Relaxed structures from a DFT study of the aqueous cleavage of the Si-O bond of Si(OH)3-OSiH3 (a cluster model of SiO2) by HO2⁻ (keeping its O-O bond); 3 further explicit waters

They can include metastable forms and fragments. Learned potentials proposed many of the starting structures.

The reactants' complex (13 H, 9 O and 2 Si atoms, charge -1, singlet), relaxed in B3LYP-D4 in a continuum of water:
24
pbc="F F F"
O -0.219 0.676 -2.238
Si 0.349 -0.619 -1.379
O 0.72 -1.811 -2.463
O -0.681 -1.05 -0.241
O 1.834 -0.239 -0.782
Si 2.754 0.925 -0.086
O -2.754 0.502 -0.05
O -2.148 1.724 -0.531
O -1.296 -3.615 0.127
O -0.661 2.339 1.61
O -0.116 -0.25 2.216
H -0.913 1.183 -1.757
H -0.025 -2.238 -2.911
H -1.984 -0.162 -0.126
H 2.023 2.216 -0.039
H 3.106 0.516 1.295
H 3.999 1.096 -0.873
H -1.613 2.031 0.26
H -1.601 -3.671 1.045
H -1.064 -2.651 -0.004
H 0.153 2.773 1.312
H -0.38 1.427 1.888
H -0.279 -0.612 1.293
H 0.796 -0.491 2.434

The products' complex (13 H, 9 O and 2 Si atoms, charge -1, singlet), relaxed in B3LYP-D4 in a continuum of water:
24
pbc="F F F"
O -0.554 -2.013 1.625
Si -1.614 -1.266 0.644
O -3.046 -2.02 0.852
O -1.224 -1.221 -0.921
O 1.005 -0.065 -1.328
Si 1.954 -0.285 -2.617
O -1.653 0.295 1.292
O -2.391 1.209 0.438
O -0.295 2.167 -0.853
O 0.603 1.517 2.412
O 1.76 -0.728 1.152
H 0.373 -1.644 1.543
H -3.72 -1.956 0.159
H -0.324 -0.772 -1.152
H 3.335 -0.713 -2.235
H 1.425 -1.335 -3.541
H 2.106 0.96 -3.431
H -1.634 1.63 -0.081
H 0.236 2.684 -0.228
H 0.256 1.345 -1.048
H -0.247 1.15 2.083
H 0.545 1.455 3.377
H 1.566 -0.478 0.203
H 1.538 0.084 1.658

An intermediate (13 H, 9 O and 2 Si atoms, charge -1, singlet), relaxed in B3LYP-D4 in a continuum of water:
24
pbc="F F F"
O -1.346 0.877 -1.462
Si 0.033 1.208 -0.55
O 1.191 -0.018 -0.364
O 0.273 2.609 0.34
O 0.827 1.891 -1.929
Si 0.506 2.009 -3.518
O -0.441 0.759 2.18
O -0.932 0.453 0.85
O -1.681 -2.113 0.749
O 1.621 -0.993 2.131
O 0.258 -3.423 2.136
H -2.089 0.509 -0.963
H 1.924 0.075 -0.989
H 0.307 0.109 2.298
H 0.285 0.683 -4.159
H -0.684 2.856 -3.803
H 1.677 2.642 -4.182
H -1.415 -1.152 0.801
H 0.038 2.469 1.273
H -2.575 -2.15 1.119
H 1.596 -0.751 1.174
H 1.211 -1.888 2.176
H -0.515 -3.009 1.672
H -0.069 -3.65 3.02
